Relaxed structures from a DFT study of Mo(HCl)(NH2)Cl adsorbed on Mo/N-terminated β-Mo2N(001)

They can include metastable forms and reference structures, such as a clean host or a free molecule. Learned potentials proposed many of the starting structures, and made any amorphous part.

A slab (Cl2H3Mo73N37), relaxed in rev-vdW-DF2 with the first 72 atoms held:
115
Lattice="12.0037 0 0 -3.0009 9.0027 0 0 0 27.5" pbc="T T F"
Mo 1.511 1.5 6
Mo 7.512 1.5 6
Mo -1.49 4.501 6
Mo 4.511 4.501 6
Mo 1.51 7.502 6
Mo 7.512 7.502 6
N 0.01 0 6.094
N 6.012 0 6.094
N 3.011 3.001 6.094
N 9.013 3.001 6.094
N 0.01 6.002 6.094
N 6.012 6.002 6.094
Mo 4.511 1.5 6.189
Mo 10.513 1.5 6.189
Mo 1.511 4.501 6.189
Mo 7.512 4.501 6.189
Mo -1.49 7.502 6.189
Mo 4.511 7.502 6.189
Mo 3.011 0 7.997
Mo 9.013 0 7.997
Mo 0.01 3.001 7.997
Mo 6.012 3.001 7.997
Mo 3.011 6.002 7.997
Mo 9.013 6.002 7.997
N 1.511 1.5 8.091
N 7.512 1.5 8.091
N -1.49 4.501 8.091
N 4.511 4.501 8.091
N 1.51 7.502 8.091
N 7.512 7.502 8.091
Mo 0.01 0 8.185
Mo 6.012 0 8.185
Mo 3.011 3.001 8.185
Mo 9.013 3.001 8.185
Mo 0.01 6.002 8.185
Mo 6.012 6.002 8.185
Mo 4.511 1.5 9.993
Mo 10.513 1.5 9.993
Mo 1.511 4.501 9.993
Mo 7.512 4.501 9.993
Mo -1.49 7.502 9.993
Mo 4.511 7.502 9.993
N 3.011 0 10.088
N 9.013 0 10.088
N 0.01 3.001 10.088
N 6.012 3.001 10.088
N 3.011 6.002 10.088
N 9.013 6.002 10.088
Mo 1.511 1.5 10.182
Mo 7.512 1.5 10.182
Mo -1.49 4.501 10.182
Mo 4.511 4.501 10.182
Mo 1.51 7.502 10.182
Mo 7.512 7.502 10.182
Mo 0.01 0 11.99
Mo 6.012 0 11.99
Mo 3.011 3.001 11.99
Mo 9.013 3.001 11.99
Mo 0.01 6.002 11.99
Mo 6.012 6.002 11.99
N 4.511 1.5 12.084
N 10.513 1.5 12.084
N 1.511 4.501 12.084
N 7.512 4.501 12.084
N -1.49 7.502 12.084
N 4.511 7.502 12.084
Mo 3.011 0 12.178
Mo 9.013 0 12.178
Mo 0.01 3.001 12.178
Mo 6.012 3.001 12.178
Mo 3.011 6.002 12.178
Mo 9.013 6.002 12.178
N 6.01 0.002 14.044
N 3.009 2.999 14.049
N 0.028 5.988 14.041
N 5.999 6.024 14.047
Mo 1.513 1.479 14.145
Mo 7.512 1.521 14.132
N 9 3.012 14.065
Mo 4.499 4.512 14.148
Mo 10.502 4.491 14.123
N -2.981 8.994 14.071
Mo 10.512 1.521 14.244
Mo 1.559 4.542 14.247
Mo 7.515 4.514 14.248
Mo 1.519 7.495 14.151
Mo 4.457 7.459 14.248
Mo 7.534 7.501 14.157
Mo 4.514 1.504 14.252
Mo -1.492 7.491 14.252
Mo 3.009 0.003 15.983
Mo 0.047 3.012 16.014
Mo 3.06 2.994 16.041
Mo 6.005 3.002 15.982
Mo 6.025 5.95 16.035
Mo 0.003 6.044 16.033
Mo 3.018 6.007 15.979
Mo 9.013 6.011 15.979
Mo 2.954 8.989 16.041
Mo 6.002 8.994 16.008
Mo 11.917 0.072 16.103
Mo 9.138 2.881 16.218
N -1.504 4.564 16.236
N 1.561 1.481 16.265
N 7.424 1.513 16.251
N 4.502 4.514 16.338
N 1.508 7.487 16.341
N 7.503 7.456 16.299
Mo 10.352 1.642 17.869
N 9.007 0.075 18.142
H 8.078 0.281 18.529
Cl 0.112 3.169 18.502
H 6.36 8.214 18.568
Cl 9.6 2.199 20.394
H 10.414 3.213 20.489

A slab (Cl2H3Mo73N37), relaxed in rev-vdW-DF2 with the first 72 atoms held:
115
Lattice="12.0037 0 0 -3.0009 9.0027 0 0 0 27.5" pbc="T T F"
Mo 1.511 1.5 6
Mo 7.512 1.5 6
Mo -1.49 4.501 6
Mo 4.511 4.501 6
Mo 1.51 7.502 6
Mo 7.512 7.502 6
N 0.01 0 6.094
N 6.012 0 6.094
N 3.011 3.001 6.094
N 9.013 3.001 6.094
N 0.01 6.002 6.094
N 6.012 6.002 6.094
Mo 4.511 1.5 6.189
Mo 10.513 1.5 6.189
Mo 1.511 4.501 6.189
Mo 7.512 4.501 6.189
Mo -1.49 7.502 6.189
Mo 4.511 7.502 6.189
Mo 3.011 0 7.997
Mo 9.013 0 7.997
Mo 0.01 3.001 7.997
Mo 6.012 3.001 7.997
Mo 3.011 6.002 7.997
Mo 9.013 6.002 7.997
N 1.511 1.5 8.091
N 7.512 1.5 8.091
N -1.49 4.501 8.091
N 4.511 4.501 8.091
N 1.51 7.502 8.091
N 7.512 7.502 8.091
Mo 0.01 0 8.185
Mo 6.012 0 8.185
Mo 3.011 3.001 8.185
Mo 9.013 3.001 8.185
Mo 0.01 6.002 8.185
Mo 6.012 6.002 8.185
Mo 4.511 1.5 9.993
Mo 10.513 1.5 9.993
Mo 1.511 4.501 9.993
Mo 7.512 4.501 9.993
Mo -1.49 7.502 9.993
Mo 4.511 7.502 9.993
N 3.011 0 10.088
N 9.013 0 10.088
N 0.01 3.001 10.088
N 6.012 3.001 10.088
N 3.011 6.002 10.088
N 9.013 6.002 10.088
Mo 1.511 1.5 10.182
Mo 7.512 1.5 10.182
Mo -1.49 4.501 10.182
Mo 4.511 4.501 10.182
Mo 1.51 7.502 10.182
Mo 7.512 7.502 10.182
Mo 0.01 0 11.99
Mo 6.012 0 11.99
Mo 3.011 3.001 11.99
Mo 9.013 3.001 11.99
Mo 0.01 6.002 11.99
Mo 6.012 6.002 11.99
N 4.511 1.5 12.084
N 10.513 1.5 12.084
N 1.511 4.501 12.084
N 7.512 4.501 12.084
N -1.49 7.502 12.084
N 4.511 7.502 12.084
Mo 3.011 0 12.178
Mo 9.013 0 12.178
Mo 0.01 3.001 12.178
Mo 6.012 3.001 12.178
Mo 3.011 6.002 12.178
Mo 9.013 6.002 12.178
N -0.007 0.019 14.047
N 3.009 3.001 14.021
N 9.011 3.001 14.05
Mo 10.487 4.534 14.045
N -0.001 6.005 14.041
Mo 1.546 1.482 14.066
N 6.01 6 14.07
N 3.02 8.988 14.065
Mo 10.437 1.437 14.231
Mo 7.535 1.485 14.17
Mo 1.553 4.54 14.241
Mo 4.476 4.489 14.18
Mo -1.497 7.529 14.247
Mo 1.515 7.457 14.164
Mo 7.494 7.52 14.169
Mo 4.504 1.477 14.251
Mo 7.528 4.522 14.266
Mo 4.538 7.521 14.261
Mo 3.013 0.007 15.954
Mo 9.021 0.013 15.995
Mo 6.035 3.003 15.97
Mo 9.016 6.003 15.966
Mo 8.987 8.969 16.043
Mo 6.002 0.032 16.054
Mo 8.963 2.98 16.052
Mo 3.01 3.075 16.124
Mo 2.944 5.921 16.061
Mo 0.084 6.038 16.1
Mo 6.035 6.005 16.064
N 1.522 1.439 16.194
N 10.455 4.514 16.156
Mo 0.116 3.117 16.277
N 4.576 4.503 16.325
N 1.548 7.55 16.315
N 7.508 1.483 16.367
N 7.492 7.507 16.361
Mo 1.198 4.203 17.961
N 2.847 2.924 18.256
H 2.686 1.966 18.588
Cl -0.289 6.041 18.584
H 3.635 3.322 18.779
Cl 0.357 3.282 20.309
H -0.593 4.173 20.395

A slab (Cl2H3Mo73N37), relaxed in rev-vdW-DF2 with the first 72 atoms held:
115
Lattice="12.0037 0 0 -3.0009 9.0027 0 0 0 27.5" pbc="T T F"
Mo 1.511 1.5 6
Mo 7.512 1.5 6
Mo -1.49 4.501 6
Mo 4.511 4.501 6
Mo 1.51 7.502 6
Mo 7.512 7.502 6
N 0.01 0 6.094
N 6.012 0 6.094
N 3.011 3.001 6.094
N 9.013 3.001 6.094
N 0.01 6.002 6.094
N 6.012 6.002 6.094
Mo 4.511 1.5 6.189
Mo 10.513 1.5 6.189
Mo 1.511 4.501 6.189
Mo 7.512 4.501 6.189
Mo -1.49 7.502 6.189
Mo 4.511 7.502 6.189
Mo 3.011 0 7.997
Mo 9.013 0 7.997
Mo 0.01 3.001 7.997
Mo 6.012 3.001 7.997
Mo 3.011 6.002 7.997
Mo 9.013 6.002 7.997
N 1.511 1.5 8.091
N 7.512 1.5 8.091
N -1.49 4.501 8.091
N 4.511 4.501 8.091
N 1.51 7.502 8.091
N 7.512 7.502 8.091
Mo 0.01 0 8.185
Mo 6.012 0 8.185
Mo 3.011 3.001 8.185
Mo 9.013 3.001 8.185
Mo 0.01 6.002 8.185
Mo 6.012 6.002 8.185
Mo 4.511 1.5 9.993
Mo 10.513 1.5 9.993
Mo 1.511 4.501 9.993
Mo 7.512 4.501 9.993
Mo -1.49 7.502 9.993
Mo 4.511 7.502 9.993
N 3.011 0 10.088
N 9.013 0 10.088
N 0.01 3.001 10.088
N 6.012 3.001 10.088
N 3.011 6.002 10.088
N 9.013 6.002 10.088
Mo 1.511 1.5 10.182
Mo 7.512 1.5 10.182
Mo -1.49 4.501 10.182
Mo 4.511 4.501 10.182
Mo 1.51 7.502 10.182
Mo 7.512 7.502 10.182
Mo 0.01 0 11.99
Mo 6.012 0 11.99
Mo 3.011 3.001 11.99
Mo 9.013 3.001 11.99
Mo 0.01 6.002 11.99
Mo 6.012 6.002 11.99
N 4.511 1.5 12.084
N 10.513 1.5 12.084
N 1.511 4.501 12.084
N 7.512 4.501 12.084
N -1.49 7.502 12.084
N 4.511 7.502 12.084
Mo 3.011 0 12.178
Mo 9.013 0 12.178
Mo 0.01 3.001 12.178
Mo 6.012 3.001 12.178
Mo 3.011 6.002 12.178
Mo 9.013 6.002 12.178
N 0.011 0 14.017
N 9.011 3.014 14.033
N 0.028 5.993 14.046
N 6.014 0.006 14.064
Mo 1.514 1.467 14.101
N 3.009 2.999 14.056
Mo 10.498 4.508 14.07
N 5.998 6.019 14.058
Mo 7.526 1.522 14.155
Mo 10.49 1.476 14.243
Mo 4.497 4.511 14.168
Mo 1.574 4.553 14.239
Mo 1.532 7.482 14.162
Mo 7.527 7.533 14.157
Mo 4.507 1.501 14.267
Mo 7.511 4.532 14.255
Mo -1.496 7.48 14.258
Mo 4.481 7.482 14.265
Mo 9.087 0.082 16.049
Mo 5.998 3.001 15.972
Mo 0.024 6.043 16.04
Mo 3.007 5.993 15.988
Mo 6.014 5.975 16.047
Mo 9.023 5.998 15.966
Mo 0.028 8.998 15.966
Mo 5.973 0 16.057
Mo 11.961 0.015 16.129
Mo 9.001 2.948 16.103
Mo 3.043 3.021 16.054
N 1.592 1.478 16.227
Mo -0.115 2.874 16.188
N -1.483 4.551 16.186
N 7.446 1.494 16.28
N 7.505 7.454 16.296
N 4.513 4.517 16.363
N 1.532 7.487 16.361
H 9.411 0.428 17.83
Mo 10.777 1.788 18.023
N -0.016 0.083 18.255
Cl 8.935 3.298 18.548
H 0.868 0.277 18.739
H 8.532 8.289 18.712
Cl 0.139 2.855 19.617
